Relaxed point defects in Mo2GeC (P63/mmc)

Each is one defect in a periodic cell, named by the atoms that it adds and removes. Nearby atoms may have rearranged, and its site needn't be the most stable one. Unless it was free, the lattice is the bulk crystal's, which may come from another functional.

One Ge vacancy (C18Ge17Mo36), relaxed in r2SCAN:
71
Lattice="-9.4175 0 0 4.7088 -8.1558 0 0 0 12.4431" pbc="T T T"
C -4.709 -8.142 0.006
C -6.266 -5.444 0.006
C -3.151 -5.444 0.006
C 0 -5.437 -0.001
C -4.709 -2.709 0.012
C -1.569 -2.719 -0.001
C 1.569 -2.719 -0.001
C -6.27 -0.005 0.012
C -3.147 -0.005 0.012
Mo -3.068 -7.291 1.092
Mo 3.068 -7.291 1.092
Mo -1.61 -4.555 1.093
Mo 1.61 -4.555 1.093
Mo -4.709 -4.448 1.092
Mo 0 -1.765 1.093
Mo 0 -7.228 1.154
Mo -6.297 -1.823 1.154
Mo -3.12 -1.823 1.154
Ge -1.66 -6.321 3.111
Ge 1.66 -6.321 3.111
Ge -6.252 -3.714 3.111
Ge -3.165 -3.714 3.111
Ge 0 -3.625 3.111
Ge -4.709 -0.906 3.111
Ge -7.912 -0.839 3.111
Ge -1.505 -0.839 3.111
Mo -3.068 -7.291 5.13
Mo 3.068 -7.291 5.13
Mo 0 -7.228 5.068
Mo -1.61 -4.555 5.129
Mo 1.61 -4.555 5.129
Mo -4.709 -4.448 5.13
Mo -6.297 -1.823 5.068
Mo -3.12 -1.823 5.068
Mo 0 -1.765 5.129
C -4.709 -8.142 6.215
C -6.266 -5.444 6.215
C -3.151 -5.444 6.215
C 0 -5.437 6.222
C -4.709 -2.709 6.21
C -1.569 -2.719 6.222
C 1.569 -2.719 6.222
C -6.27 -0.005 6.21
C -3.147 -0.005 6.21
Mo -4.709 -6.343 7.286
Mo 0 -3.625 7.329
Mo -4.709 -0.906 7.333
Mo -1.548 -6.352 7.371
Mo 1.548 -6.352 7.371
Mo -6.282 -3.602 7.371
Mo -3.136 -3.602 7.371
Mo -7.83 -0.92 7.371
Mo -1.588 -0.92 7.371
Ge 0 -7.275 9.332
Ge -3.186 -7.223 9.332
Ge 3.186 -7.223 9.332
Ge -4.709 -4.585 9.332
Ge -1.549 -4.519 9.332
Ge 1.549 -4.519 9.332
Ge -6.256 -1.799 9.332
Ge -3.162 -1.799 9.332
Ge 0 -1.836 9.332
Mo -1.548 -6.352 11.294
Mo 1.548 -6.352 11.294
Mo -6.282 -3.602 11.294
Mo -3.136 -3.602 11.294
Mo 0 -3.625 11.336
Mo -7.83 -0.92 11.294
Mo -4.709 -0.906 11.331
Mo -1.588 -0.92 11.294
Mo -4.709 -6.343 11.378
